Relaxed surfaces of SrPoO3 (R-3)

Miller indices refer to the conventional cell with roughly a = 6.2 Å, c = 15.5 Å. A slab's termination, or an adsorbate's site, needn't be the most stable one. Unless it was free, the lattice is the bulk crystal's, which may come from another functional.

A (01-12) slab (18 O, 6 Po and 6 Sr atoms), relaxed in r2SCAN:
30
Lattice="6.2632 0 0 0 6.2495 0 0 0 26.7392" pbc="T T F"
O 3.798 5.393 7.802
Sr 4.729 3.22 7.912
O 0.922 4.095 7.93
Po 1.988 6.211 8.11
O 3.003 1.708 8.75
O 0.115 1.54 8.965
Po 1.165 3.128 9.727
Sr 4.713 0.049 10.006
O 2.056 5.604 10.026
O 5.547 3.94 10.197
O 0.65 2.23 12.091
Sr 1.649 0.011 12.335
O 4.135 0.777 12.29
Po 5.101 3.119 12.531
O 6.184 4.75 13.197
O 3.279 4.624 13.542
Po 4.362 0.006 14.208
O 5.328 2.348 14.449
Sr 1.551 3.114 14.404
O 2.55 0.895 14.649
O 3.916 5.435 16.542
Sr 4.75 3.076 16.733
O 1.144 3.77 16.713
Po 2.035 6.246 17.013
O 3.085 1.585 17.774
O 0.198 1.417 17.989
Po 1.213 3.163 18.629
O 2.278 5.28 18.809
Sr 4.735 6.154 18.827
O 5.665 3.981 18.937
